Relaxed point defects in InBiS2Se (Pnma)

Each is one defect in a periodic cell, named by the atoms that it adds and removes. Nearby atoms may have rearranged, and its site needn't be the most stable one. Unless it was free, the lattice is the bulk crystal's, which may come from another functional.

One interstitial Bi atom (Bi13In12S24Se12, charge +4, atomic moments summing to 0.7 μB), loosely relaxed in r2SCAN+rVV10:
61
Lattice="-9.3807 -3.9665 0 0 -11.8994 0 0 3.9665 13.295" pbc="T T T"
In -7.709 -14.871 0.313
S -3.679 -10.564 0.257
S -3.184 -6.892 0.257
S -3.065 -2.813 0.277
In -7.748 -10.735 0.409
In -7.766 -7.135 0.47
S -9.191 -5.123 1.408
S -9.31 -8.956 1.51
S -0.074 -9.029 1.474
Bi -1.54 -11.132 1.569
Bi -4.934 -12.869 2.026
Bi -4.825 -4.94 2.058
Bi -4.906 -8.889 2.37
Se -6.647 -2.97 2.792
Se -6.72 -10.927 2.874
Se -6.655 -6.829 2.901
Se -1.832 -6.984 3.773
Se -1.85 -2.937 3.802
Se -1.822 -10.871 4.17
Bi -0.145 -4.951 4.649
Bi -9.366 -12.78 4.832
Bi -0.031 -1.108 4.881
S -4.687 -4.993 5.117
S -4.685 -8.985 5.236
S -4.71 -0.968 5.186
In -3.203 -6.941 6.032
In -3.284 -2.989 6.051
In -3.355 -10.987 6.359
S -7.913 -10.915 6.39
S -7.903 -6.964 6.364
S -7.867 -2.963 6.353
S -1.533 -4.979 6.919
S -1.513 -8.944 6.982
S -1.532 -1.021 7.022
In -6.133 -4.903 7.181
In -6.216 -8.938 7.264
In -6.164 -1.02 7.278
S -4.732 -6.944 8.102
S -4.705 -2.959 8.166
S -4.848 -10.895 8.303
Bi -9.325 -10.92 8.641
Bi -9.219 -3.003 8.65
Bi -9.28 -6.948 8.669
Se -7.573 -8.942 9.547
Se -7.458 -4.999 9.453
Se -7.567 -0.981 9.556
Se -2.779 -8.919 10.292
Se -2.762 -4.887 10.307
Se -2.759 -0.932 10.45
Bi -4.548 -6.901 10.795
Bi -4.536 -2.898 11.186
Bi -4.521 1.021 11.32
S -9.215 -3.216 11.689
S -9.317 -6.829 11.753
S -0.178 -6.946 11.882
In -1.204 2.64 12.384
In -1.444 -4.673 12.584
In -1.489 -1.001 12.83
S -6.209 -8.867 12.962
S -6.09 -0.974 12.96
S -6.017 -4.927 13.087

One interstitial In atom (Bi12In13S24Se12, charge +3), loosely relaxed in r2SCAN+rVV10:
61
Lattice="-9.3807 -3.9665 0 0 -11.8994 0 0 3.9665 13.295" pbc="T T T"
S -3.12 -10.856 0.309
S -3.141 -3.005 0.276
In -7.762 -10.908 0.363
S -3.407 -6.895 0.373
In -7.788 -15.033 0.469
In -7.777 -6.815 0.452
S -0.005 -8.922 1.434
S -9.379 -8.992 1.458
S -9.309 -4.979 1.515
In -1.448 -6.979 1.739
Bi -4.866 -8.953 2.024
Bi -4.844 -12.907 2.075
Bi -4.836 -4.957 2.098
Se -6.644 -10.94 2.817
Se -6.627 -6.96 2.846
Se -6.643 -2.94 2.863
Se -1.816 -10.872 3.83
Se -1.789 -3.016 3.801
Se -1.75 -6.929 4.2
Bi -0.105 -0.986 4.666
Bi -9.372 -12.997 4.894
Bi -9.336 -8.812 4.886
S -4.67 -8.909 5.194
S -4.647 -4.991 5.226
S -4.66 -1.032 5.156
In -3.246 -10.924 6.074
In -3.179 -2.978 6.055
In -3.346 -6.979 6.322
S -7.839 -10.889 6.4
S -7.854 -6.937 6.408
S -7.841 -2.976 6.389
S -1.49 -1.001 6.942
S -1.492 -8.935 7.04
S -1.471 -4.949 7.034
In -6.093 -0.92 7.236
In -6.113 -8.94 7.29
In -6.145 -4.953 7.259
S -4.655 -10.884 8.193
S -4.689 -2.956 8.165
S -4.788 -6.921 8.311
Bi -9.207 -10.91 8.697
Bi -9.259 -6.927 8.689
Bi -9.231 -2.968 8.671
Se -7.494 -4.944 9.546
Se -7.442 -1.001 9.505
Se -7.508 -8.907 9.562
Se -2.738 -0.955 10.338
Se -2.781 -4.987 10.35
Se -2.758 -8.893 10.472
Bi -4.522 -2.952 10.869
Bi -4.507 1.027 11.24
Bi -4.54 -6.942 11.345
S -9.287 -11.014 11.754
S -0.095 -2.955 11.788
S -9.299 -2.853 11.753
In -1.323 -5.149 12.527
In -1.345 -0.778 12.567
In -1.463 2.977 12.821
S -6.133 -8.961 12.996
S -6.177 -4.942 12.982
S -6.075 -0.987 13.013

One interstitial In atom (Bi12In13S24Se12, charge +1), loosely relaxed in r2SCAN+rVV10:
61
Lattice="-9.3807 -3.9665 0 0 -11.8994 0 0 3.9665 13.295" pbc="T T T"
S -3.385 -10.867 0.28
S -3.359 -6.966 0.294
In -8.123 -10.827 0.447
S -3.406 -2.964 0.352
In -8.083 -14.967 0.488
In -8.225 -6.917 0.52
S -0.163 -8.944 1.284
S -0.211 -4.976 1.428
S -0.234 -0.956 1.421
Bi -4.987 -12.859 1.938
Bi -5.325 -8.872 1.946
Bi -4.978 -4.963 1.99
In -2.452 -8.966 2.434
Se -6.877 -10.985 2.848
Se -6.728 -2.953 2.819
Se -6.922 -6.799 2.911
Se -1.55 -3.004 3.862
Se -1.528 -10.996 3.971
Se -1.529 -6.897 3.957
Bi -9.144 -5.057 4.799
Bi -9.151 -8.872 4.869
Bi -9.16 -12.911 4.983
S -4.58 -8.964 5.112
S -4.508 -4.978 5.084
S -4.517 -1.016 5.067
In -3.136 -6.989 6.032
In -3.057 -2.979 6.014
In -3.133 -10.941 6.052
S -7.65 -10.941 6.416
S -7.663 -6.95 6.408
S -7.674 -2.974 6.42
S -1.287 -4.973 7.027
S -1.289 -1.031 7.001
S -1.368 -8.947 7.055
In -5.888 -4.927 7.231
In -5.897 -1.014 7.227
In -5.888 -8.931 7.288
S -4.511 -6.921 8.128
S -4.466 -2.962 8.112
S -4.505 -10.927 8.15
Bi -9.143 -6.944 8.64
Bi -9.087 -10.936 8.693
Bi -9.098 -3.006 8.73
Se -7.343 -8.94 9.527
Se -7.323 -4.981 9.497
Se -7.311 -1.024 9.53
Se -3.031 -4.957 10.364
Se -3.034 -8.915 10.454
Se -3.004 -0.961 10.467
Bi -4.771 -6.916 11.317
Bi -4.738 -2.962 11.31
Bi -4.753 1.008 11.341
S -0.11 -6.967 11.648
S -0.147 -2.875 11.627
S -0.211 1.052 11.68
In -1.46 -4.918 12.404
In -1.629 -0.944 12.681
In -1.638 3.03 12.66
S -6.519 -4.911 12.821
S -6.4 -8.896 12.983
S -6.362 -1.032 13.011

One interstitial In atom (Bi12In13S24Se12, charge +2, atomic moments summing to 0.7 μB), loosely relaxed in r2SCAN+rVV10:
61
Lattice="-9.3807 -3.9665 0 0 -11.8994 0 0 3.9665 13.295" pbc="T T T"
S -3.255 -10.945 0.337
S -3.224 -6.924 0.308
S -3.38 -2.983 0.376
In -7.988 -15.026 0.513
In -8.02 -10.784 0.462
In -8.124 -6.954 0.535
S -0.091 -8.947 1.22
S -0.144 -0.993 1.449
S -0.142 -4.98 1.462
Bi -4.925 -12.897 1.967
Bi -4.881 -4.989 1.978
In -2.432 -8.917 2.055
Bi -5.395 -8.937 2.382
Se -6.664 -2.993 2.825
Se -6.933 -11.113 2.923
Se -6.9 -6.762 2.964
Se -1.679 -2.982 3.829
Se -1.694 -10.895 3.872
Se -1.69 -6.954 3.881
Bi -9.291 -5.002 4.742
Bi -9.292 -8.873 4.775
Bi -9.275 -12.895 4.934
S -4.567 -4.97 5.095
S -4.583 -1.006 5.086
S -4.628 -8.947 5.158
In -3.138 -2.975 6.025
In -3.176 -10.954 6.07
In -3.17 -6.936 6.081
S -7.774 -6.941 6.337
S -7.732 -10.917 6.378
S -7.758 -2.961 6.383
S -1.446 -8.93 7.031
S -1.376 -4.984 6.966
S -1.381 -0.979 6.954
In -5.956 -4.913 7.216
In -5.958 -0.997 7.229
In -5.979 -8.914 7.303
S -4.536 -2.961 8.139
S -4.574 -10.897 8.161
S -4.595 -6.912 8.154
Bi -9.141 -10.931 8.632
Bi -9.178 -6.908 8.598
Bi -9.143 -2.981 8.694
Se -7.438 -8.904 9.512
Se -7.374 -4.963 9.467
Se -7.361 -1.009 9.496
Se -2.925 -4.981 10.363
Se -2.995 -8.914 10.49
Se -2.966 -0.97 10.475
Bi -4.644 -2.989 11.324
Bi -4.682 -6.91 11.401
Bi -4.722 0.997 11.363
S -9.346 -11.023 11.643
S -0.008 -2.791 11.615
S -0.151 1.021 11.719
In -1.152 -4.924 12.21
In -1.568 -0.948 12.705
In -1.545 3.008 12.679
S -6.341 -8.894 13.007
S -6.277 -1.076 13.008
S -6.326 -4.914 13.091

S in place of one Bi atom (Bi11In12S25Se12, charge +1), loosely relaxed in r2SCAN+rVV10:
60
Lattice="-9.3807 -3.9665 0 0 -11.8994 0 0 3.9665 13.295" pbc="T T T"
S -3.111 -10.881 0.262
S -3.213 -6.939 0.305
S -3.115 -2.995 0.256
In -8.014 -14.976 0.643
In -8.04 -10.841 0.636
In -7.869 -6.96 0.616
S -9.328 -12.91 1.551
S -9.348 -8.906 1.591
S -9.323 -5.011 1.606
S -5.321 -12.892 1.668
Bi -4.618 -8.936 1.834
Bi -4.606 -4.968 1.838
Se -6.346 -11.146 2.758
Se -6.41 -6.944 2.801
Se -6.339 -2.737 2.755
Se -1.909 -10.923 3.812
Se -1.936 -6.949 3.8
Se -1.934 -2.975 3.824
Bi -0.19 -8.943 4.718
Bi -0.2 -4.947 4.721
Bi -0.182 -1.011 4.736
S -4.771 -8.974 5.14
S -4.781 -4.947 5.141
S -4.739 -1.011 5.175
In -3.362 -6.956 6.039
In -3.332 -10.928 6.069
In -3.34 -2.992 6.091
S -7.913 -2.97 6.339
S -7.889 -10.893 6.363
S -7.913 -6.96 6.366
S -1.562 -8.918 6.967
S -1.578 -4.972 6.972
S -1.56 -1.009 6.988
In -6.149 -8.918 7.263
In -6.156 -4.948 7.255
In -6.124 -0.968 7.256
S -4.709 -10.877 8.216
S -4.725 -6.928 8.181
S -4.745 -2.975 8.224
Bi -9.282 -10.905 8.605
Bi -9.288 -6.946 8.623
Bi -9.295 -2.966 8.598
Se -7.533 -8.921 9.546
Se -7.561 -4.954 9.507
Se -7.54 -0.993 9.491
Se -2.682 -8.912 10.433
Se -2.765 -4.912 10.428
Se -2.759 -1.022 10.421
Bi -4.448 -6.911 11.238
Bi -4.571 -2.957 11.241
Bi -4.446 0.993 11.2
S -9.325 -10.919 11.81
S -9.293 -2.931 11.827
S -0.018 -2.946 11.829
In -1.364 -5.008 12.725
In -1.364 -0.889 12.726
In -1.389 2.968 12.786
S -6.163 -5.025 12.988
S -6.148 -0.936 12.994
S -6.154 -8.921 13.076

S in place of one In atom (Bi12In11S25Se12, charge +1), loosely relaxed in r2SCAN+rVV10:
60
Lattice="-9.3807 -3.9665 0 0 -11.8994 0 0 3.9665 13.295" pbc="T T T"
S -3.193 -10.903 0.287
S -3.157 -6.991 0.332
S -3.199 -2.937 0.324
In -7.823 -10.841 0.446
In -7.821 -6.994 0.462
S -8.24 -14.888 0.738
S -9.292 -13.229 1.496
S -9.326 -8.922 1.49
S -9.283 -4.68 1.49
Bi -4.925 -12.931 1.916
Bi -4.882 -4.957 1.946
Bi -4.839 -8.95 2.051
Se -6.655 -10.932 2.822
Se -6.612 -6.936 2.832
Se -6.715 -3 2.844
Se -1.798 -6.993 3.744
Se -1.805 -2.925 3.75
Se -1.848 -10.912 3.866
Bi -0.107 -4.956 4.615
Bi -0.081 -8.948 4.812
Bi -0.083 -0.979 4.812
S -4.696 -8.935 5.11
S -4.706 -4.95 5.098
S -4.731 -1.027 5.11
In -3.264 -6.93 6.007
In -3.275 -2.984 6.021
In -3.307 -10.941 6.052
S -7.867 -10.892 6.365
S -7.864 -6.932 6.367
S -7.879 -2.971 6.404
S -1.514 -4.961 6.882
S -1.518 -8.904 6.99
S -1.53 -1.011 6.987
In -6.1 -8.9 7.24
In -6.084 -4.943 7.256
In -6.092 -0.979 7.257
S -4.671 -6.919 8.137
S -4.685 -10.888 8.162
S -4.674 -2.959 8.167
Bi -9.268 -10.883 8.602
Bi -9.256 -6.943 8.622
Bi -9.256 -2.958 8.677
Se -7.502 -8.917 9.509
Se -7.518 -4.958 9.528
Se -7.518 -0.965 9.514
Se -2.837 -8.937 10.403
Se -2.771 -4.973 10.378
Se -2.799 -0.963 10.477
Bi -4.558 -6.946 11.267
Bi -4.515 -2.966 11.297
Bi -4.603 1.005 11.348
S -0.031 -2.985 11.832
S -0.036 1.047 11.84
S -9.379 -10.914 11.878
In -1.471 -4.98 12.676
In -1.49 3.014 12.687
In -1.442 -0.981 12.767
S -6.193 -8.853 12.919
S -6.136 -1.092 12.944
S -6.129 -4.962 12.976

Se in place of one Bi atom (Bi11In12S24Se13, charge +1), loosely relaxed in r2SCAN+rVV10:
60
Lattice="-9.3807 -3.9665 0 0 -11.8994 0 0 3.9665 13.295" pbc="T T T"
S -3.179 -10.916 0.277
S -3.203 -6.936 0.307
S -3.189 -2.951 0.275
In -8.016 -14.968 0.618
In -8.028 -10.848 0.624
In -7.897 -6.952 0.607
S -9.339 -12.914 1.54
Se -5.137 -12.896 1.636
S -9.364 -8.911 1.577
S -9.344 -5.003 1.592
Bi -4.673 -8.932 1.878
Bi -4.667 -4.975 1.881
Se -6.39 -11.094 2.764
Se -6.458 -6.945 2.822
Se -6.381 -2.789 2.756
Se -1.886 -10.922 3.818
Se -1.909 -6.949 3.809
Se -1.91 -2.981 3.828
Bi -0.164 -8.943 4.72
Bi -0.171 -4.953 4.725
Bi -0.16 -1.014 4.73
S -4.74 -8.971 5.139
S -4.746 -4.956 5.138
S -4.722 -1.011 5.157
In -3.336 -6.96 6.048
In -3.314 -10.936 6.066
In -3.322 -2.988 6.09
S -7.892 -2.971 6.35
S -7.868 -10.892 6.367
S -7.889 -6.958 6.373
S -1.54 -8.92 6.969
S -1.556 -4.972 6.973
S -1.538 -1.012 6.988
In -6.115 -0.978 7.244
In -6.128 -8.918 7.259
In -6.132 -4.946 7.252
S -4.698 -10.888 8.203
S -4.709 -6.926 8.184
S -4.723 -2.972 8.217
Bi -9.267 -10.91 8.613
Bi -9.269 -6.942 8.628
Bi -9.281 -2.966 8.61
Se -7.515 -8.925 9.545
Se -7.538 -4.95 9.509
Se -7.521 -0.995 9.498
Se -2.726 -8.911 10.434
Se -2.775 -4.915 10.448
Se -2.769 -1.012 10.442
Bi -4.491 -6.91 11.224
Bi -4.49 0.992 11.19
Bi -4.58 -2.953 11.274
S -9.369 -10.913 11.806
S -9.34 -2.932 11.826
S -0.01 -2.94 11.818
In -1.379 -4.975 12.73
In -1.384 -0.916 12.731
In -1.426 2.973 12.784
S -6.186 -8.927 12.97
S -6.175 -4.995 12.993
S -6.164 -0.957 12.993

Se in place of one In atom (Bi12In11S24Se13, charge +1), loosely relaxed in r2SCAN+rVV10:
60
Lattice="-9.3807 -3.9665 0 0 -11.8994 0 0 3.9665 13.295" pbc="T T T"
S -3.201 -10.913 0.284
S -3.188 -6.963 0.321
S -3.194 -2.943 0.318
In -7.883 -10.88 0.496
In -7.869 -6.98 0.504
Se -8.078 -14.883 0.656
S -9.335 -13.117 1.495
S -9.346 -8.93 1.499
S -9.311 -4.775 1.495
Bi -4.891 -12.913 1.961
Bi -4.828 -8.947 2.014
Bi -4.86 -4.969 1.982
Se -6.63 -10.919 2.836
Se -6.597 -6.949 2.843
Se -6.667 -2.992 2.892
Se -1.814 -6.984 3.751
Se -1.816 -2.936 3.753
Se -1.852 -10.915 3.851
Bi -0.111 -4.96 4.627
Bi -0.093 -8.946 4.786
Bi -0.094 -0.983 4.785
S -4.686 -8.937 5.114
S -4.691 -4.957 5.104
S -4.71 -1.024 5.117
In -3.258 -6.941 6.019
In -3.262 -2.987 6.031
In -3.288 -10.932 6.06
S -7.864 -10.896 6.354
S -7.861 -6.932 6.359
S -7.879 -2.973 6.391
S -1.509 -4.964 6.898
S -1.51 -8.911 6.987
S -1.524 -1.007 6.981
In -6.094 -8.905 7.231
In -6.088 -4.941 7.247
In -6.099 -0.979 7.247
S -4.674 -6.918 8.139
S -4.684 -10.894 8.16
S -4.677 -2.956 8.16
Bi -9.257 -10.89 8.603
Bi -9.25 -6.939 8.614
Bi -9.251 -2.96 8.669
Se -7.499 -8.916 9.499
Se -7.512 -4.959 9.518
Se -7.512 -0.97 9.511
Se -2.834 -8.928 10.405
Se -2.813 -4.96 10.395
Se -2.809 -0.976 10.467
Bi -4.568 -6.939 11.272
Bi -4.546 -2.967 11.292
Bi -4.584 1.004 11.334
S -0.03 -6.944 11.807
S -0.034 -2.977 11.814
S -0.023 1.036 11.82
In -1.466 -4.964 12.68
In -1.437 -0.972 12.75
In -1.48 2.998 12.693
S -6.216 -8.89 12.965
S -6.162 -4.967 12.981
S -6.171 -1.044 12.989

Bi in place of one S atom (Bi13In12S23Se12, charge -1), relaxed in r2SCAN+rVV10:
60
Lattice="-9.3807 -3.9665 0 0 -11.8994 0 0 3.9665 13.295" pbc="T T T"
S -3.065 -6.989 0.22
S -3.072 -2.925 0.245
S -3.038 -10.889 0.279
In -7.81 -10.921 0.561
In -7.957 -14.826 0.721
In -7.964 -7.076 0.682
S -9.302 -12.852 1.581
S -9.345 -9.02 1.576
S -9.34 -5 1.593
Bi -4.701 -12.898 1.905
Bi -4.734 -8.947 1.932
Bi -4.632 -4.991 1.893
Se -6.45 -10.923 2.843
Se -6.391 -2.993 2.847
Se -6.426 -6.942 2.852
Se -1.971 -10.895 3.808
Se -1.97 -6.952 3.835
Se -1.977 -2.99 3.809
Bi -0.236 -1.005 4.623
Bi -0.198 -8.916 4.711
Bi -0.203 -4.974 4.715
S -4.779 -8.952 5.18
S -4.801 -4.967 5.23
S -4.775 -1.003 5.172
In -3.36 -10.929 6.106
In -3.39 -6.958 6.101
In -3.367 -2.978 6.105
S -7.976 -6.942 6.349
S -8.02 -10.892 6.362
S -7.978 -2.958 6.353
S -1.602 -1.001 6.936
S -1.606 -8.938 6.961
S -1.605 -4.952 6.962
In -6.244 -8.929 7.235
In -6.265 -0.953 7.213
In -6.196 -4.949 7.286
S -4.814 -10.903 8.2
S -4.79 -6.959 8.223
S -4.812 -2.914 8.213
Bi -9.357 -6.941 8.635
Bi -0.005 0.998 8.616
Bi -0.095 -6.919 8.741
Se -7.626 -8.927 9.491
Se -7.613 -4.942 9.49
Se -7.674 -0.973 9.472
Se -2.523 -8.827 10.335
Se -2.505 -5.036 10.331
Se -2.696 -0.988 10.385
Bi -4.419 -3.021 11.146
Bi -4.321 -6.931 11.234
Bi -4.435 1.052 11.223
S -9.276 -6.915 11.806
S -9.34 -3.021 11.828
S -9.284 -10.849 11.851
In -1.33 -4.921 12.735
Bi -6.246 -1.015 12.653
In -1.372 -1.018 12.731
In -1.309 2.984 12.717
S -6.065 -8.863 12.955
S -6.103 -5.019 12.98

Bi in place of one Se atom (Bi13In12S24Se11, charge -1), loosely relaxed in r2SCAN+rVV10:
60
Lattice="-9.3807 -3.9665 0 0 -11.8994 0 0 3.9665 13.295" pbc="T T T"
S -3.12 -10.837 0.236
S -3.132 -6.991 0.229
S -3.181 -2.986 0.29
In -8.002 -14.887 0.6
In -7.958 -10.938 0.566
In -7.97 -6.958 0.576
S -0.068 -8.877 1.477
S 0 -4.988 1.5
S -0.079 -1.088 1.506
Bi -4.806 -12.892 2.014
Bi -4.813 -8.935 1.954
Bi -4.818 -4.981 1.986
Se -6.562 -10.888 2.844
Se -6.569 -6.978 2.847
Bi -6.7 -2.985 3.127
Se -1.864 -10.904 3.801
Se -1.873 -6.938 3.825
Se -1.892 -2.997 3.82
Bi -0.13 -8.922 4.682
Bi -0.111 -4.966 4.668
Bi -0.138 -1.004 4.666
S -4.676 -8.942 5.123
S -4.663 -4.994 5.159
S -4.66 -0.984 5.153
In -3.257 -10.902 6.092
In -3.259 -6.972 6.097
In -3.259 -2.988 6.097
S -7.883 -6.933 6.342
S -7.888 -10.9 6.354
S -7.908 -2.962 6.363
S -1.509 -8.936 6.974
S -1.482 -4.959 6.955
S -1.504 -0.991 6.97
In -6.122 -8.904 7.204
In -6.113 -4.949 7.228
In -6.115 -0.963 7.229
S -4.714 -10.876 8.17
S -4.712 -6.938 8.168
S -4.711 -2.95 8.158
Bi -9.277 -6.931 8.639
Bi -9.266 -10.891 8.654
Bi -9.277 -2.973 8.656
Se -7.513 -8.913 9.483
Se -7.503 -4.952 9.486
Se -7.51 -0.985 9.493
Se -2.772 -4.952 10.349
Se -2.822 -8.927 10.432
Se -2.827 -0.975 10.425
Bi -4.545 -6.918 11.331
Bi -4.556 -2.966 11.321
Bi -4.584 1.002 11.352
S -9.348 -6.888 11.739
S -9.35 -10.904 11.775
S -9.379 -2.964 11.764
In -1.416 -4.923 12.635
In -1.431 -0.981 12.701
In -1.437 2.987 12.697
S -6.127 -8.864 12.971
S -6.186 -4.958 12.979
S -6.149 -1.064 12.966

In in place of one S atom (Bi12In13S23Se12, charge +1), loosely relaxed in r2SCAN+rVV10:
60
Lattice="-9.3807 -3.9665 0 0 -11.8994 0 0 3.9665 13.295" pbc="T T T"
In -7.768 -14.62 0.278
S -3.304 -10.81 0.275
In -7.807 -7.232 0.307
S -3.263 -6.939 0.287
S -3.355 -3.098 0.329
In -8.005 -10.931 0.574
S -0.006 -8.991 1.474
S -0.034 -4.974 1.481
Bi -4.954 -4.985 1.944
Bi -4.822 -12.905 2.032
Bi -4.856 -8.93 2.005
In -0.209 -1.014 2.094
Se -6.707 -2.964 2.73
Se -6.606 -10.923 2.847
Se -6.803 -6.939 2.759
Se -1.807 -6.948 3.742
Se -1.75 -10.99 3.824
Se -1.768 -2.894 3.796
Bi -0.051 -8.921 4.644
Bi -0.07 -4.947 4.605
S -4.635 -8.944 5.063
Bi -9.329 -4.956 5.076
S -4.681 -4.948 5.092
S -4.641 -1.022 5.121
In -3.227 -6.932 5.984
In -3.218 -10.929 6.08
In -3.232 -2.992 6.09
S -7.826 -10.894 6.324
S -7.828 -6.95 6.395
S -7.829 -2.952 6.378
S -1.466 -8.94 6.898
S -1.481 -4.935 6.874
In -6.058 -8.92 7.186
In -6.048 -4.965 7.245
S -1.619 -1.002 7.225
In -6.066 -0.948 7.236
S -4.62 -6.949 8.116
S -4.665 -10.866 8.151
S -4.696 -2.961 8.167
Bi -9.216 -10.884 8.59
Bi -9.229 -6.944 8.719
Bi -9.238 -2.955 8.671
Se -7.44 -8.932 9.486
Se -7.478 -4.95 9.514
Se -7.484 -0.956 9.502
Se -2.786 -4.925 10.394
Se -2.852 -0.986 10.437
Se -2.761 -8.948 10.498
Bi -4.525 -6.923 11.172
Bi -4.57 -2.974 11.253
Bi -4.573 1.001 11.278
S -0.049 -6.909 11.753
S -0.059 -2.958 11.783
S -0.078 1.012 11.795
In -1.506 -4.942 12.743
In -1.517 -0.993 12.743
In -1.468 3.032 12.848
S -6.177 -5.056 12.941
S -6.123 -8.825 12.955
S -6.379 -1.027 12.967

In in place of one S atom (Bi12In13S23Se12, charge +3), relaxed in r2SCAN+rVV10:
60
Lattice="-9.3807 -3.9665 0 0 -11.8994 0 0 3.9665 13.295" pbc="T T T"
S -3.221 -11.002 0.228
In -7.79 -14.684 0.337
S -3.234 -6.935 0.327
S -3.2 -2.934 0.269
In -7.727 -7.203 0.355
In -7.974 -10.925 0.559
S -9.372 -12.948 1.476
S -9.342 -8.902 1.482
Bi -4.908 -12.929 1.996
Bi -4.905 -4.972 2.032
In -0.79 -0.969 2.009
Bi -4.834 -8.963 2.093
Se -6.669 -6.946 2.816
Se -6.765 -3.042 2.786
Se -6.618 -10.931 2.869
Se -1.781 -6.932 3.736
Se -1.76 -10.953 3.796
Se -1.756 -2.906 3.788
Bi -0.035 -8.898 4.618
Bi -0.043 -4.969 4.639
S -4.634 -8.922 5.098
S -4.666 -4.951 5.102
S -4.65 -1.019 5.112
Bi -9.303 -4.972 5.164
In -3.186 -6.916 6.009
In -3.243 -10.921 6.061
In -3.256 -2.99 6.077
S -7.831 -10.875 6.31
S -7.851 -2.97 6.413
S -7.84 -6.907 6.459
S -1.464 -8.949 6.872
S -1.488 -4.916 6.877
S -1.575 -0.985 7.108
In -6.064 -8.917 7.22
In -6.053 -0.961 7.236
In -6.063 -4.935 7.264
S -4.678 -10.889 8.149
S -4.65 -6.918 8.122
S -4.676 -2.948 8.177
Bi -9.252 -10.879 8.536
Bi -9.214 -2.927 8.714
Bi -9.202 -6.929 8.841
Se -7.467 -8.953 9.512
Se -7.49 -0.927 9.486
Se -7.461 -4.919 9.576
Se -2.868 -8.961 10.22
Se -2.783 -4.945 10.423
Se -2.803 -0.989 10.455
Bi -4.554 -6.927 11.101
Bi -4.568 0.98 11.233
Bi -4.544 -2.974 11.291
S -0.054 -6.953 11.783
S -0.06 -2.968 11.796
S -0.025 1.047 11.828
In -1.541 2.997 12.444
In -1.517 -4.953 12.776
In -1.487 -0.989 12.776
S -6.174 -8.876 12.937
S -6.105 -5.077 12.983
S -6.31 -1.016 13.012

In in place of one S atom (Bi12In13S23Se12, charge +5), loosely relaxed in r2SCAN+rVV10:
60
Lattice="-9.3807 -3.9665 0 0 -11.8994 0 0 3.9665 13.295" pbc="T T T"
In -2.238 -1.116 0.141
S -3.481 -6.88 0.29
S -3.316 -10.79 0.402
S -3.465 -3.209 0.356
In -7.985 -10.923 0.487
In -8.114 -14.474 0.565
In -8.083 -7.346 0.569
S -9.252 -4.965 0.973
S -0.174 -8.783 1.548
S -0.143 -5.097 1.564
Bi -5.068 -12.898 2.215
Bi -4.924 -8.952 2.154
Bi -4.704 -4.989 2.561
Se -6.704 -6.884 2.795
Se -6.734 -3.112 2.818
Se -6.749 -10.889 2.944
Se -1.608 -10.964 3.747
Se -1.621 -2.944 3.832
Se -1.738 -6.933 3.886
Bi -9.343 -12.898 4.654
Bi -9.327 -8.937 4.662
Bi -9.236 -4.967 4.754
S -4.506 -8.944 5.103
S -4.446 -1.007 5.094
S -4.47 -4.963 5.183
In -3.023 -10.892 5.982
In -3.009 -2.939 6.099
In -3.002 -7.033 6.158
S -7.616 -10.95 6.33
S -7.62 -2.944 6.328
S -7.684 -6.903 6.363
S -1.301 -8.999 6.962
S -1.294 -4.945 6.977
S -1.273 -0.942 6.974
In -5.945 -0.974 7.098
In -5.957 -8.846 7.166
In -5.961 -5.014 7.28
S -4.532 -10.882 8.102
S -4.574 -2.937 8.109
S -4.47 -6.953 8.163
Bi -9.04 -10.791 8.492
Bi -9.051 -3.055 8.497
Bi -9.044 -6.942 8.694
Se -7.271 -8.902 9.466
Se -7.284 -4.972 9.541
Se -7.316 -0.963 9.621
Se -2.779 -1.03 10.41
Se -2.932 -4.956 10.475
Se -2.638 -8.867 10.726
Bi -4.506 1.015 10.834
Bi -4.647 -2.963 11.053
Bi -4.682 -6.9 11.357
In -9.161 -0.961 11.533
S -9.343 -10.463 11.624
S -9.318 -3.358 11.661
S -0.139 -2.928 11.769
In -1.68 -4.738 12.82
In -1.719 -1.109 12.87
S -6.221 -5.047 13.032
S -6.25 -8.904 13.07

In in place of one S atom (Bi12In13S23Se12, charge -1, atomic moments summing to 1.3 μB), loosely relaxed in r2SCAN+rVV10:
60
Lattice="-9.3807 -3.9665 0 0 -11.8994 0 0 3.9665 13.295" pbc="T T T"
S -3.116 -6.966 0.207
S -3.14 -3.011 0.224
S -3.046 -10.859 0.264
In -7.816 -10.955 0.544
In -7.82 -14.941 0.59
In -7.961 -7.054 0.69
S -9.219 -12.957 1.503
S -9.326 -9.02 1.561
S -9.353 -5.006 1.583
Bi -4.701 -12.897 1.879
Bi -4.722 -8.94 1.906
Bi -4.591 -4.971 2.012
Se -6.44 -10.928 2.813
Se -6.416 -6.926 2.839
Se -6.377 -2.989 2.839
Se -1.953 -10.877 3.788
Se -1.944 -6.946 3.832
Se -1.954 -2.981 3.832
Bi -0.227 -0.98 4.631
Bi -0.171 -8.902 4.726
Bi -0.176 -4.986 4.744
S -4.797 -8.937 5.159
S -4.79 -4.965 5.224
S -4.755 -0.986 5.168
In -3.345 -10.895 6.081
In -3.381 -6.973 6.105
In -3.357 -2.961 6.112
S -7.982 -6.917 6.347
S -8.002 -10.9 6.368
S -7.966 -2.919 6.387
S -1.614 -8.93 6.949
S -1.586 -0.964 6.941
S -1.601 -4.954 6.967
In -6.29 -8.94 7.206
In -6.266 -0.918 7.209
In -6.2 -4.935 7.292
S -4.807 -10.877 8.187
S -4.822 -6.963 8.208
S -4.821 -2.894 8.206
Bi -9.375 -6.923 8.634
Bi -9.351 -2.933 8.667
Bi -0.187 -6.859 8.956
Se -7.636 -8.897 9.502
Se -7.614 -4.935 9.509
Se -7.608 -0.943 9.556
Se -2.454 -5.06 10.262
Se -2.607 -8.87 10.368
Se -2.68 -1.012 10.367
Bi -4.496 -2.996 11.126
Bi -4.452 0.981 11.141
Bi -4.358 -6.883 11.235
S -9.363 -10.891 11.788
S -9.294 -6.899 11.8
S -9.354 -2.994 11.827
In -6.426 -1.068 12.316
In -1.334 -4.911 12.709
In -1.402 -1.023 12.743
In -1.365 2.963 12.749
S -6.009 -8.841 12.882
S -6.117 -5.003 12.969
